Relaxed structures: amorphous Si50B22Zn18Al10 oxide

A learned potential made each cell by melting and quenching, and DFT then relaxed it at 0 K.

A cell of the glass, with its volume free (Al4B8O63Si19Zn7), relaxed in r2SCAN+rVV10:
101
Lattice="11.0576 0 0 0 11.0576 0 0 0 11.0576" pbc="T T T"
O 6.444 8.079 0.023
O 0.059 0.221 0.074
O 2.627 6.975 0.059
O 0.417 7.861 0.149
B 4.652 1.387 0.178
O 4.136 0.066 0.253
B 1.776 7.983 0.26
O 2.313 9.303 0.444
B 3.541 6.297 0.885
O 7 5.694 1.03
O 4.451 2.193 1.212
O 3.264 5.06 1.26
Si 6.218 7.049 1.288
O 8.943 9.16 1.252
O 4.613 7.011 1.372
Zn 0.993 10.602 1.591
Zn 10.35 7.787 1.878
Si 7.795 9.193 2.411
O 6.596 10.336 2.402
O 1.917 0.979 2.493
O 6.944 7.807 2.516
Al 3.611 1.684 2.607
O 0.377 9.227 2.734
O 10.815 2.533 2.838
Al 2.979 4.858 2.945
O 2.61 3.112 3.192
O 1.545 5.696 3.31
Si 1.241 2.194 3.405
O 10.186 6.704 3.359
O 8.615 3.335 3.465
B 9.972 3.411 3.54
O 4.656 0.76 3.592
Si 5.537 10.498 3.645
O 4.396 5.232 3.838
O 4.494 9.219 3.823
O 8.525 9.34 3.877
Si 0.163 5.756 4.11
B 7.701 4.108 4.164
Si 0.513 9.704 4.257
O 6.439 3.611 4.356
O 10.61 4.271 4.362
O 2.09 10.092 4.431
O 10.681 11.035 4.519
O 8.033 5.345 4.681
Si 3.323 9.178 4.926
O 1.222 1.919 5.006
Si 5.183 4.479 4.984
O 6.412 10.383 5.038
Si 7.631 9.304 5.237
O 2.687 7.732 5.284
O 7.057 7.804 5.424
O 0.184 8.649 5.494
Si 0.165 0.937 5.749
O 4.123 3.464 5.69
O 0.562 6.133 5.686
Si 7.271 6.252 5.796
O 5.84 5.536 6.056
Si 1.278 7.493 6.079
O 9.98 1.701 6.414
O 3.829 9.751 6.391
O 4.128 1.03 6.644
O 8.397 9.789 6.572
O 0.764 10.939 6.801
B 4.477 10.84 6.915
Si 4.035 2.611 7.044
O 8.21 6.293 7.119
Zn 10.178 9.699 7.112
O 1.501 7.822 7.655
O 2.664 2.83 7.898
O 5.337 3.022 7.9
O 5.415 10.467 7.924
Si 9.652 2.027 8
Zn 1.572 9.744 8.024
Zn 7.49 10.776 8.063
O 9.688 3.595 8.208
B 8.765 6.376 8.317
O 8.344 1.273 8.489
O 5.959 8.232 8.52
O 10.095 6.2 8.562
B 5.087 9.256 8.584
O 10.968 1.42 8.819
O 10.747 9.381 8.909
Zn 0.221 7.537 9.224
Si 2.376 3.491 9.4
O 1.179 4.555 9.389
Al 10.485 4.59 9.365
O 3.96 9.212 9.363
Si 5.335 3.29 9.503
O 7.939 6.68 9.455
O 8.036 9.445 9.477
O 2.118 10.962 9.489
Si 7.137 8.125 9.66
O 3.87 3.98 9.843
O 6.613 4.111 9.911
Si 0.895 1.015 9.985
O 5.283 1.749 10.095
O 1.857 2.253 10.397
Si 3.221 10.165 10.446
Zn 9.687 9.898 10.535
Al 7.809 5.002 10.75
O 9.477 4.685 10.761

A cell of the glass, with its volume free (Al4B8O63Si19Zn7), relaxed in r2SCAN+rVV10:
101
Lattice="11.5304 0 0 0 11.5304 0 0 0 11.5304" pbc="T T T"
O 6.527 11.196 0.27
O 4.831 6.195 0.403
O 9.425 5.658 0.717
O 3.965 10.638 0.847
O 10.116 8.152 1.111
Si 2.443 11.038 1.259
Si 9.663 9.678 1.397
Si 5.383 11.275 1.39
B 5.352 6.776 1.476
O 2.35 0.989 1.841
Si 9.934 6.686 1.806
O 5.131 1.244 1.888
O 6.622 6.471 1.914
O 4.656 7.715 2.241
O 8.27 9.665 2.18
O 1.842 9.98 2.341
O 10.794 10.484 2.253
O 11.332 6.147 2.413
Al 3.667 1.831 2.582
O 3.435 3.541 2.675
O 2.135 7.262 2.694
O 5.797 10.343 2.687
O 8.915 6.77 3.059
Si 0.479 9.939 3.208
Si 7.329 6.779 3.339
Si 7.14 9.737 3.315
Si 0.721 7.009 3.407
Si 3.586 7.388 3.374
O 0.033 8.443 3.641
O 6.918 8.245 3.934
Si 3.603 4.302 4.044
O 3.868 5.894 3.968
O 3.754 1.343 4.326
O 6.952 5.628 4.397
O 7.695 10.726 4.481
O 0.741 10.708 4.593
O 4.941 3.841 4.849
O 0.927 6.296 4.836
O 3.632 8.249 4.753
O 2.315 4.068 5.038
B 4.011 1.579 5.536
Si 6.059 4.833 5.486
B 7.225 10.916 5.734
Si 1.371 5.114 5.823
Zn 4.323 9.708 5.801
Si 1.188 10.475 6.142
O 7.014 3.754 6.212
O 6.059 10.412 6.218
Zn 3.656 6.943 6.305
O 0.058 4.435 6.416
O 2.787 10.75 6.37
O 9.579 3.271 6.533
O 5.376 5.94 6.464
O 8.032 0.087 6.62
O 0.448 0.227 6.836
O 4.224 1.708 6.772
O 0.722 9.108 6.82
B 10.894 3.38 6.851
O 2.229 5.802 7.047
Si 8.168 3.545 7.283
B 11.162 1.012 7.493
O 4.356 8.385 7.495
O 11.513 2.37 7.579
Zn 6.06 7.157 7.778
Zn 3.517 0.338 7.91
Si 8.433 0.707 8.047
O 7.49 8.398 8.03
O 10.05 0.576 8.183
O 7.901 2.22 8.187
O 8.262 4.872 8.174
Zn 6.616 10.108 8.181
Al 0.052 8.56 8.349
O 9.844 8.553 8.375
B 8.68 7.985 8.667
O 4.846 10.638 8.743
Si 1.844 5.832 8.774
O 0.794 7.056 8.846
Si 4.197 9.156 8.971
O 2.081 0.629 9.216
O 1.321 4.368 9.152
O 7.821 11.315 9.243
O 6.128 5.876 9.368
O 3.281 6.169 9.4
O 2.678 9.472 9.411
O 0.273 10.086 9.389
Zn 1.026 2.581 9.527
Si 7.716 5.582 9.537
O 8.563 6.96 9.606
Si 1.725 10.692 9.857
O 5.018 8.253 9.992
Al 4.711 6.538 10.275
Zn 10.706 11.307 10.38
O 11.156 1.655 10.536
O 8.041 4.565 10.736
Al 7.977 0.027 11.026
B 9.992 2.247 11.034
O 8.856 1.518 11.102
O 10.083 3.548 11.454
B 9.18 4.568 11.502
O 9.364 10.47 11.512
O 1.516 10.864 11.451

A cell of the glass, with its volume free (Al3B9O63Si19Zn7), relaxed in r2SCAN+rVV10:
101
Lattice="11.5665 0 0 0 11.5665 0 0 0 11.5665" pbc="T T T"
O 2.597 2.812 0.065
O 10.59 5.185 0.125
O 3.265 6.387 0.14
O 8.456 6.673 0.284
Al 7.467 8.113 0.256
O 9.179 2.646 0.468
B 4.95 8.842 0.537
O 4.585 0.204 0.773
Si 7.981 1.677 0.822
O 1.337 0.61 0.931
O 5.819 7.809 0.889
O 3.635 8.86 0.931
O 8.175 9.599 0.936
Al 10.397 3.732 1.082
O 0.174 10.13 1.115
Si 1.665 2.199 1.244
Si 2.772 7.526 1.255
Si 11.407 8.571 1.282
O 0.316 3.006 1.477
O 6.343 4.732 1.475
Zn 4.998 5.998 1.48
O 1.24 7.763 1.512
O 6.727 2.383 1.597
B 0.639 11.308 1.689
O 8.474 0.463 1.861
Zn 8.124 5.524 1.856
B 5.179 0.032 1.997
B 6.015 3.469 1.974
Si 7.811 10.594 2.191
O 6.203 10.699 2.24
O 9.524 4.387 2.51
O 10.421 8.279 2.527
O 2.552 2.272 2.616
O 3.513 6.828 2.556
O 4.924 3.377 2.803
O 0.366 0.054 2.992
O 4.731 0.737 3.04
O 7.954 7.295 2.997
Si 3.978 2.142 3.323
Si 9.122 8.36 3.47
O 8.471 9.866 3.484
B 4.261 7.527 3.572
O 5.339 6.838 3.932
O 3.865 8.786 3.883
Si 8.99 3.967 4.047
O 8.657 2.394 4.127
O 7.601 4.858 4.09
Al 6.965 6.46 4.32
O 1.5 9.898 4.537
Si 0.612 11.271 4.565
Zn 9.671 1.049 4.656
O 3.798 2.054 4.93
O 9.615 7.882 4.942
O 10.12 4.382 5.095
Si 3.001 9.541 5.057
O 10.711 11.279 5.218
O 1.54 0.798 5.357
Zn 11.088 5.846 5.376
O 0.688 7.19 5.391
O 3.708 10.93 5.511
Si 3.103 0.865 5.796
O 7.501 7.186 5.785
B 8.835 7.262 5.892
O 2.925 8.431 6.212
Si 1.779 7.309 6.533
O 2.53 5.855 6.557
O 9.53 6.543 6.88
O 3.924 3.765 7.217
O 3.345 1.218 7.373
O 5.002 6.165 7.399
Si 3.632 5.284 7.564
O 5.814 2.069 8.039
O 1.274 7.69 8.026
O 8.716 8.582 8.003
Si 4.273 2.436 8.081
O 6.064 8.56 8.085
Si 8.889 6.973 8.319
Si 5.909 6.973 8.449
O 7.403 6.347 8.603
O 1.867 9.932 8.59
Si 7.402 9.264 8.684
B 1.929 8.641 8.814
O 7.46 10.852 8.838
O 3.082 5.501 9.102
Zn 2.591 11.514 9.148
Zn 6.288 0.802 9.278
O 9.841 6.556 9.528
O 3.778 2.738 9.597
O 1.781 1.451 9.849
O 5.114 6.89 9.896
O 2.698 8.082 9.872
O 4.527 11.538 9.943
Si 3.496 6.702 10.081
O 7.609 8.72 10.221
B 2.676 2.311 10.332
Zn 7.973 10.685 10.807
O 7.378 0.887 11.084
Si 9.967 6.526 11.14
B 4.786 11.082 11.165
O 5.42 9.826 11.309
O 10.747 7.914 11.526

A cell of the glass, with its volume free (Al4B8O62Si19Zn6), relaxed in r2SCAN+rVV10:
99
Lattice="11.0498 0 0 0 11.0498 0 0 0 11.0498" pbc="T T T"
Si 5.415 0.572 0.151
B 10.584 6.168 0.197
O 3.837 6.921 0.274
O 3.865 1.027 0.352
O 6.781 4.346 0.434
Si 0.402 2.023 0.529
O 0.793 6.833 0.598
O 1.855 2.715 0.731
O 9.409 6.469 0.698
Si 6.914 9.253 0.703
O 6.304 1.732 0.899
O 5.576 10.175 0.895
Zn 7.557 6.361 0.954
Si 3.261 2.187 1.332
O 4.346 3.431 1.336
Si 5.972 3.231 1.357
O 0.51 9.275 1.679
O 10.638 2.03 1.917
O 9.836 10.882 1.995
Zn 4.086 6.796 2.14
Al 0.713 7.604 2.218
O 7.314 8.759 2.211
O 6.007 6.731 2.251
B 9.628 1.144 2.356
B 10.719 10.023 2.569
O 2.958 1.606 2.81
O 6.494 3.507 2.863
O 2.331 7.153 2.928
B 6.445 7.906 2.865
O 8.583 1.598 3.043
O 10.554 6.929 3.183
Zn 8.899 3.204 3.794
O 10.854 9.785 3.864
B 6.088 2.844 4.012
O 5.154 1.885 4.065
O 5.914 8.186 4.104
O 8.029 6.841 4.203
Si 3.528 1.816 4.349
O 9.582 4.734 4.344
Si 9.589 6.321 4.307
B 2.004 6.731 4.261
O 1.746 5.415 4.407
O 3.183 3.356 4.795
O 6.769 3.294 5.118
Si 6.732 7.21 5.133
O 1.931 7.684 5.191
O 3.012 0.774 5.402
O 10.329 1.104 5.39
O 5.859 5.849 5.404
Al 10.466 10.401 5.446
Si 1.982 4.201 5.456
O 0.678 3.296 5.688
O 10.096 6.965 5.7
Si 6.34 4.486 6.138
O 9.041 9.749 6.164
O 0.851 9.832 6.383
Si 10.822 2.188 6.454
O 7.06 7.972 6.49
Si 1.57 8.394 6.602
O 2.391 4.894 6.851
O 7.702 4.864 6.888
Zn 2.223 0.362 7.062
O 5.169 3.921 7.08
O 9.557 2.936 7.221
Si 8.186 8.914 7.209
Si 10.239 6.917 7.295
O 2.961 8.571 7.373
O 0.601 1.41 7.624
O 0.679 7.448 7.588
Si 8.914 4.304 7.786
O 10.087 5.396 7.783
O 9.154 7.862 8.027
B 4.846 3.523 8.347
O 7.422 9.809 8.295
Si 2.384 4.575 8.427
O 3.555 3.488 8.748
O 2.966 10.818 8.718
Si 3.253 9.261 8.822
O 1.032 3.802 8.88
Zn 10.481 1.158 9.095
O 8.674 0.949 9.213
O 5.83 3.215 9.261
O 8.261 4.242 9.287
O 2.556 5.911 9.261
O 4.626 8.608 9.303
O 5.979 5.81 9.487
Si 7.587 10.891 9.48
O 6.06 0.415 9.733
Si 6.737 4.439 9.805
B 0.166 4.05 9.883
O 2.097 8.686 9.987
Al 5.204 7.237 10.152
O 10.905 5.293 10.264
O 10.633 2.961 10.508
Al 2.252 6.99 10.533
O 0.479 0.623 10.764
O 7.978 10.087 10.889
O 6.631 7.838 10.994
Zn 1.144 9.969 10.995

A cell of the glass, with its volume free (Al4B8O61Si18Zn7), relaxed in r2SCAN+rVV10:
98
Lattice="10.9999 0 0 0 10.9999 0 0 0 10.9999" pbc="T T T"
B 4.728 8.108 0.243
O 5.016 0.771 0.338
Al 9.132 4.817 0.376
B 8.038 10.582 0.543
O 2.584 0.145 0.858
O 9.764 3.328 0.927
O 9.3 10.182 0.86
O 5.222 3.918 0.987
O 1.459 5.187 1.056
O 10.54 8.026 1.087
O 7.315 0.172 1.525
O 4.892 7.86 1.577
O 8.915 5.853 1.72
Si 5.779 0.541 1.803
O 0.371 1.433 1.77
O 2.73 2.968 1.899
Al 2.067 1.353 1.975
Si 10.053 9.297 1.993
Si 10.478 2.667 2.191
Si 1.877 4.265 2.328
Si 5.703 3.532 2.461
O 5.74 1.9 2.638
O 5.102 10.305 2.614
O 7.153 4.237 2.672
O 0.384 9.896 2.665
Si 4.41 8.846 2.775
O 2.807 8.978 2.79
O 0.47 3.77 2.973
Si 8.158 5.432 3.03
O 9.029 8.959 3.225
O 9.394 2.22 3.346
O 2.693 5.315 3.313
Si 1.748 9.987 3.524
O 2.417 0.517 3.582
O 7.645 6.805 3.69
O 4.955 4.057 3.797
O 9.136 4.735 4.193
O 4.844 8.113 4.154
B 2.267 6.014 4.365
Si 8.526 7.968 4.415
Si 9.034 3.108 4.623
O 1.027 6.181 4.791
O 3.239 2.823 4.891
B 4.382 3.505 4.914
O 1.565 9.63 5.055
Al 2.596 1.268 5.333
O 7.599 2.901 5.256
O 3.247 6.677 5.3
O 9.815 7.448 5.274
B 4.467 7.451 5.251
Zn 0.602 8.117 5.399
O 0.896 1.487 5.599
Zn 10.354 5.504 5.577
O 7.484 8.455 5.583
O 10.196 3.171 5.781
O 5.055 3.777 6.123
O 7.101 5.784 6.089
B 0.362 2.519 6.223
Al 6.792 4.077 6.231
O 5.157 7.466 6.416
Si 6.803 7.299 6.527
O 3.611 0.815 6.71
B 2.575 6.577 6.734
O 1.767 7.629 6.995
O 0.932 3.093 7.344
O 2.796 5.508 7.428
O 10.685 5.474 7.523
O 7.403 3.874 7.849
Zn 4.055 4.165 7.767
O 8.235 10.611 7.851
O 7.368 7.444 8.067
Si 4.23 0.959 8.176
Zn 0.407 7.162 8.207
Si 0.115 4.105 8.322
O 5.744 0.362 8.37
Zn 8.604 8.919 8.508
O 4.285 2.52 8.775
Si 7.272 0.288 8.918
O 9.815 3.292 8.858
Zn 7.135 5.718 8.926
O 5.265 5.205 9.04
Si 8.219 3.244 9.084
O 3.335 0.189 9.304
O 10.236 8.333 9.302
O 7.682 1.779 9.457
O 1.118 4.425 9.553
B 4.581 5.985 9.913
O 7.832 4.351 10.245
O 1.184 7.015 10.198
O 3.365 5.547 10.343
O 9.854 6.017 10.345
O 5.131 7.16 10.338
O 7.488 10.343 10.292
Zn 4.832 2.966 10.509
Si 1.786 5.513 10.531
Si 10.593 7.406 10.613
O 4.222 9.281 10.801
Si 3.723 10.818 10.818

A cell of the glass, with its volume free (Al4B8O63Si19Zn7), relaxed in r2SCAN+rVV10:
101
Lattice="10.9026 0 0 0 10.9026 0 0 0 10.9026" pbc="T T T"
Si 7.528 2.788 0.089
O 9.054 2.154 0.222
O 0.827 6.892 0.183
Zn 6.428 9.444 0.173
Si 4.201 8.051 0.296
Si 0.649 5.275 0.368
Si 8.46 5.697 0.405
B 1.712 7.877 0.394
O 9.962 5.067 0.545
Al 4.173 0.239 0.62
B 9.04 9.564 0.607
O 4.379 3.792 1.008
O 4.402 9.456 1.049
O 10.204 9.184 1.153
O 3.977 6.766 1.269
O 7.905 9.589 1.341
O 0.896 0.307 1.419
O 6.682 2.611 1.429
O 1.736 8.691 1.477
O 1.439 4.659 1.628
O 7.82 5.953 1.849
O 4.477 1.276 1.92
Si 5.09 2.747 1.977
Si 0.58 9.716 1.975
Si 4.108 6.617 2.915
O 6.795 8.182 2.911
B 7.71 9.274 2.951
O 5.543 5.981 3.226
Si 7.047 6.597 3.164
Si 1.49 5.006 3.252
O 7.192 10.531 3.409
O 4.989 3.2 3.544
O 2.941 5.698 3.473
O 0.284 6.017 3.541
O 3.976 8.111 3.477
O 8.947 8.879 3.559
O 0.478 9.734 3.563
O 1.452 3.724 4.226
O 4.633 10.285 4.186
Zn 9.579 5.717 4.302
B 3.917 9.138 4.339
O 7.836 6.161 4.481
Si 10.152 9.249 4.533
Si 6.134 10.756 4.585
O 6.043 1.4 5.092
Si 5.069 2.717 5.079
O 9.717 3.731 5.101
O 3.096 9.02 5.434
O 10.671 8.072 5.509
O 9.8 10.46 5.539
Al 0.495 3.286 5.563
O 6.584 9.768 5.81
O 3.698 2.324 5.88
B 8.748 3.132 5.856
O 5.6 3.99 5.965
O 0.419 1.67 6.182
O 8.713 1.812 6.166
Si 9.979 0.843 6.457
O 7.88 3.916 6.554
B 6.595 4.385 6.78
Si 3.221 9.546 6.956
Al 0.507 8.112 7.05
O 2.913 0.193 7.168
O 0.496 4.201 7.178
Si 6.293 9.421 7.346
Si 3.404 1.724 7.373
B 0.01 5.474 7.5
O 0.945 6.475 7.519
O 4.679 9.16 7.577
O 2.062 8.674 7.684
O 9.627 5.749 7.806
O 6.581 5.113 7.937
O 7.001 8.063 7.851
O 9.871 0.387 8.03
O 4.824 1.677 8.199
O 2.329 2.544 8.211
O 10.213 8.681 8.238
O 6.763 10.742 8.191
Zn 8.705 7.39 8.477
Zn 8.39 4.392 8.563
Zn 2.505 6.846 8.642
Zn 5.757 6.692 8.715
Al 0.905 3.321 8.781
Si 6.003 0.989 9.044
O 4.013 5.848 9.049
O 9.923 3.181 9.086
Si 10.13 10.081 9.057
O 6.976 2.188 9.573
O 0.618 10.351 9.832
O 1.273 4.64 9.907
B 10.02 2.425 10.216
O 8.932 9.94 10.168
O 0.47 2.008 10.319
O 8.324 6.889 10.273
O 5.516 7.914 10.274
O 5.551 0.218 10.395
O 2.752 8.041 10.363
Zn 3.963 4.794 10.52
O 2.818 0.691 10.555
O 7.685 4.382 10.591
Si 1.262 0.614 10.769
